Relaxed structures: P4/nmm LaOCl(001) on P4/nmm PrOBr(001)

1 cell of LaOCl(001) on 1 of PrOBr(001), with [010] along [100]; the film is strained by +0.1% and +0.1% in the plane and +0.1% along its normal. The learned potential PET-MAD placed the film on the substrate, for up to three pairs of terminations. DFT then relaxed up to 6 Å on each side of the interface, with the rest of the substrate held and the rest of the film rigid, and the same atoms of each slab alone.

The interface (6 Br, 6 Cl, 6 La, 12 O and 6 Pr atoms), relaxed in r2SCAN+rVV10:
36
Lattice="4.1023 0 0 0 4.1023 0 0 0 56" pbc="T T F"
Br 2.051 0.002 7.343
Pr 0.004 2.05 8.946
O 0.007 0.002 10.161
O 2.056 2.052 10.159
Pr 2.051 0.002 11.379
Br 0 2.051 12.888
Br 2.051 0 14.901
Pr 0 2.051 16.392
O 0 0 17.578
O 2.051 2.051 17.578
Pr 2.051 0 18.763
Br 0 2.051 20.255
Br 2.051 0 22.268
Pr 0.001 2.05 23.768
O 2.052 2.05 24.963
O 0.001 4.101 24.963
Pr 2.052 4.101 26.154
Br 0.002 2.049 27.625
Cl 2.05 0.005 29.549
La 0 2.055 30.915
O 0 0.004 32.13
O 2.051 2.055 32.13
La 2.051 0.004 33.339
Cl 0.001 2.054 34.676
Cl 2.052 0.002 36.481
La 0.001 2.053 37.815
O 0.001 0.001 39.029
O 2.052 2.054 39.027
La 2.052 0.003 40.24
Cl 0.001 2.054 41.575
Cl 2.052 0.002 43.38
La 0.004 2.053 44.731
O 0.006 0.002 45.939
O 2.058 2.053 45.938
La 2.054 0.001 47.15
Cl 0.002 2.054 48.563

The strained slab of P4/nmm LaOCl(001) alone (6 Cl, 6 La and 6 O atoms), relaxed in r2SCAN+rVV10:
18
Lattice="4.1023 0 0 0 4.1023 0 0 0 33.6" pbc="T T F"
Cl 2.056 4.094 7.29
La 0.005 2.043 8.69
O 2.057 2.043 9.902
O 0.006 4.094 9.902
La 2.057 4.094 11.113
Cl 0.005 2.043 12.45
Cl 2.056 4.093 14.255
La 0.005 2.042 15.589
O 2.056 2.043 16.801
O 0.005 4.093 16.803
La 2.056 4.094 18.014
Cl 0.005 2.043 19.349
Cl 2.056 4.093 21.154
La 0.008 2.042 22.505
O 2.062 2.042 23.712
O 0.01 4.093 23.713
La 2.058 4.093 24.924
Cl 0.006 2.043 26.337
